Relaxed point defects in Al2GeSe (I-42d)

Each is one defect in a periodic cell, named by the atoms that it adds and removes. Nearby atoms may have rearranged, and its site needn't be the most stable one. Unless it was free, the lattice is the bulk crystal's, which may come from another functional.

One Ge vacancy (Al24Ge11Se12), relaxed in r2SCAN:
47
Lattice="2.8617 -8.5852 -5.7885 2.8617 8.5852 -5.7885 8.5852 -2.8617 5.7885" pbc="T T T"
Ge 5.661 -2.608 -8.894
Al 4.247 -4.06 -7.425
Al 7.114 -1.506 -7.269
Al 4.295 1.514 -7.295
Al 12.572 -2.172 -6.576
Se 5.74 -5.608 -5.909
Ge 8.561 -2.863 -5.837
Se 5.658 -0.019 -5.783
Ge 8.58 2.839 -5.806
Se 11.442 -0.083 -5.736
Al 4.38 -7.388 -4.595
Al 12.827 -4.027 -4.575
Al 7.258 -4.301 -4.364
Al 7.202 1.427 -4.368
Al 4.13 4.413 -4.438
Al 4.117 -1.461 -4.3
Al 9.804 -1.406 -4.321
Ge 2.918 -5.963 -3.113
Se 5.673 2.939 -2.977
Se 5.805 -8.62 -2.853
Ge 8.6 -5.733 -2.901
Se 5.703 -2.888 -2.91
Se 11.341 -2.839 -2.887
Ge 8.483 0.009 -2.865
Ge 2.821 0.054 -2.874
Ge 8.7 5.627 -2.855
Al 4.314 -4.542 -1.61
Al 10.048 1.345 -1.555
Al 4.322 1.427 -1.491
Al 7.129 4.342 -1.475
Al 7.194 -7.084 -1.44
Al 9.967 -4.379 -1.406
Al 7.11 -1.353 -1.391
Al 1.922 -0.653 -0.736
Ge 11.455 0.021 -0.068
Se 8.568 2.825 -0.055
Ge 11.427 -5.744 -0.018
Se 2.943 -2.836 0.007
Ge 5.695 0.049 0.015
Se 8.581 -2.848 0.062
Al 10.122 -7.201 1.457
Al 7.137 -4.435 1.49
Al 4.514 -1.455 1.532
Al 10.106 -1.313 1.483
Al 7.115 1.385 1.504
Se 8.672 -5.755 2.901
Se 8.587 -0.024 2.957
